Relaxed crystal structures

La3MgAlS7 (P63), relaxed in r2SCAN+rVV10:
{"group": "P6_3", "cell": {"a": 10.215, "c": 6.064}, "sites": [["La", "6c", 0.1398, 0.3757, 0], ["Mg", "2a", 0, 0, 0.2839], ["Al", "2b", "1/3", "2/3", 0.4198], ["S", "2b", "1/3", "2/3", 0.785], ["S", "6c", 0.0887, 0.2352, 0.5393], ["S", "6c", 0.1017, 0.582, 0.2747]]}

LiLa3GeS7 (P63), relaxed in r2SCAN+rVV10:
{"group": "P6_3", "cell": {"a": 10.338, "c": 5.828}, "sites": [["La", "6c", 0.1273, 0.3576, 0], ["Li", "2a", 0, 0, 0.2586], ["Ge", "2b", "1/3", "2/3", 0.4173], ["S", "2b", "1/3", "2/3", 0.7909], ["S", "6c", 0.0864, 0.2432, 0.5172], ["S", "6c", 0.107, 0.5854, 0.2703]]}

LiLa3SiS7 (P63), relaxed in r2SCAN+rVV10:
{"group": "P6_3", "cell": {"a": 10.333, "c": 5.765}, "sites": [["La", "6c", 0.1241, 0.3579, 0], ["Li", "2a", 0, 0, 0.2576], ["Si", "2b", "1/3", "2/3", 0.4153], ["S", "2b", "1/3", "2/3", 0.7789], ["S", "6c", 0.0828, 0.2422, 0.5141], ["S", "6c", 0.1152, 0.5902, 0.277]]}

La3ZnGaS7 (P63), relaxed in r2SCAN+rVV10:
{"group": "P6_3", "cell": {"a": 10.241, "c": 6.066}, "sites": [["La", "6c", 0.1401, 0.3749, 0], ["Zn", "2a", 0, 0, 0.0581], ["Ga", "2b", "1/3", "2/3", 0.4176], ["S", "2b", "1/3", "2/3", 0.7863], ["S", "6c", 0.0946, 0.2497, 0.5283], ["S", "6c", 0.0993, 0.5798, 0.2702]]}

La3ZnGaSeS6 (P63), relaxed in r2SCAN+rVV10:
{"group": "P6_3", "cell": {"a": 10.323, "c": 6.122}, "sites": [["La", "6c", 0.1298, 0.3701, 0], ["Zn", "2a", 0, 0, 0.0429], ["Ga", "2b", "1/3", "2/3", 0.3956], ["Se", "2b", "1/3", "2/3", 0.7774], ["S", "6c", 0.0887, 0.2475, 0.522], ["S", "6c", 0.101, 0.5858, 0.2561]]}

La3ZnAlS7 (P63), relaxed in r2SCAN+rVV10:
{"group": "P6_3", "cell": {"a": 10.244, "c": 6.059}, "sites": [["La", "6c", 0.1378, 0.3748, 0], ["Zn", "2a", 0, 0, 0.0572], ["Al", "2b", "1/3", "2/3", 0.419], ["S", "2b", "1/3", "2/3", 0.7849], ["S", "6c", 0.0927, 0.2493, 0.5273], ["S", "6c", 0.1025, 0.5822, 0.2731]]}

La3ZnInS7 (P63), relaxed in r2SCAN+rVV10:
{"group": "P6_3", "cell": {"a": 10.163, "c": 6.397}, "sites": [["La", "6c", 0.1523, 0.3757, 0], ["Zn", "2a", 0, 0, 0.1079], ["In", "2b", "1/3", "2/3", 0.4265], ["S", "2b", "1/3", "2/3", 0.8037], ["S", "6c", 0.1056, 0.2511, 0.5614], ["S", "6c", 0.0823, 0.5651, 0.2599]]}

La3ZnAlSeS6 (P63), relaxed in r2SCAN+rVV10:
{"group": "P6_3", "cell": {"a": 10.318, "c": 6.125}, "sites": [["La", "6c", 0.1283, 0.3701, 0], ["Zn", "2a", 0, 0, 0.0431], ["Al", "2b", "1/3", "2/3", 0.3967], ["Se", "2b", "1/3", "2/3", 0.7767], ["S", "6c", 0.0872, 0.2472, 0.522], ["S", "6c", 0.1038, 0.5874, 0.2597]]}

La3CdAlS7 (P63), relaxed in r2SCAN+rVV10:
{"group": "P6_3", "cell": {"a": 10.225, "c": 6.135}, "sites": [["La", "6c", 0.1404, 0.3769, 0], ["Cd", "2a", 0, 0, 0.2766], ["Al", "2b", "1/3", "2/3", 0.4202], ["S", "2b", "1/3", "2/3", 0.783], ["S", "6c", 0.0948, 0.2495, 0.5395], ["S", "6c", 0.1023, 0.5815, 0.2732]]}

La3ZnAlSeS6 (P21), relaxed in r2SCAN+rVV10:
{"group": "P2_1", "cell": {"a": 10.285, "b": 6.082, "c": 10.339, "beta": 119.91}, "sites": [["La", "2a", 0.3776, 0.0062, 0.1365], ["La", "2a", 0.7633, -0.0019, 0.622], ["La", "2a", 0.8681, 0, 0.243], ["Zn", "2a", 0.0058, 0.0516, 0.0026], ["Al", "2a", 0.6676, 0.4196, 0.3344], ["S", "2a", 0.6676, 0.7848, 0.3328], ["Se", "2a", 0.2557, 0.5211, 0.0934], ["S", "2a", 0.8405, 0.5251, 0.75], ["S", "2a", 0.9081, 0.5269, 0.1578], ["S", "2a", 0.5879, 0.2736, 0.1067], ["S", "2a", 0.5223, 0.2718, 0.4182], ["S", "2a", 0.8976, 0.2739, 0.4802]]}
